Crystal record: Sc2CuRh3Si4 (C222)

Sc2CuRh3Si4 was built from ScRh2Si2 (I4/mmm; itself a constructed crystal) by replacing 25% of the Rh by Cu in an ordered pattern.

How was it computed?
We optimised the atoms and lattice with plane-wave r2SCAN in our DFT code, keeping the symmetry. For comparison we relaxed it with the hybrid HSE06 (our DFT code) and PBEsol (our DFT code).

Computing times, on virtual CPUs of a shared AMD EPYC server
Method | k-points | One run
r2SCAN (our DFT code) | 6×6×6 | 77 s on 1 CPU
PBEsol (our DFT code) | 6×6×6 | 57 s on 1 CPU
LAK (VASP) | 6×6×6 | not given
HSE06 (our DFT code) | 6×6×6 | 67 s on 6 CPUs
One run is the wall time to compute the 10-atom cell from scratch, at fixed geometry with those k-points, plus any analysis of its bands, orbitals and charges, which differs between methods.

HSE06 tends to make a metal's bands too wide and its moments too large, so a GGA is often nearer to measurement. The density of states is a broadened average over interpolated bands, and can be 20% or more from the value at the Fermi level itself.

What does the calculation predict?
Property | r2SCAN | HSE06 | PBEsol
Formation energy (eV/atom) | −0.937 | −1.033 | −0.931
Volume per atom (Å³) | 15.20 | 15.12 | 14.99
Bulk modulus (GPa) | n/a | n/a | 166
Density of states within 0.4 eV of E_F (states/eV per atom) | 0.41 | 0.32 | 0.44

It has no band gap in r2SCAN, and the states at the Fermi level are mainly Sc d, Rh d and Si p. It has none in HSE06 either.

What is known of its stability?
At 0 K, r2SCAN finds no imaginary vibration at the zone centre. Its r2SCAN energy of mixing from ScRh2Si2 and ScCu2Si2 in the I4/mmm structure is +20 meV/atom.

Where are the atoms?
The crystal is orthorhombic (C222). Its primitive cell in JSON:
{"lattice_angstrom": [[3.9351, 3.9351, 0.0], [3.9343, -3.9343, 0.0], [1.9675, 1.9675, -4.9087]], "species": ["Si", "Si", "Si", "Si", "Sc", "Sc", "Cu", "Rh", "Rh", "Rh"], "fractional": [[0.3828, 0.9994, 0.2354], [0.8819, 0.5006, 0.2354], [0.1181, 0.5006, 0.7646], [0.6172, 0.9994, 0.7646], [0.0, 0.9956, 0.0], [0.5, 0.5044, 0.0], [0.0, 0.25, 0.5], [0.5, 0.75, 0.5], [0.5, 0.25, 0.5], [0.0, 0.75, 0.5]]}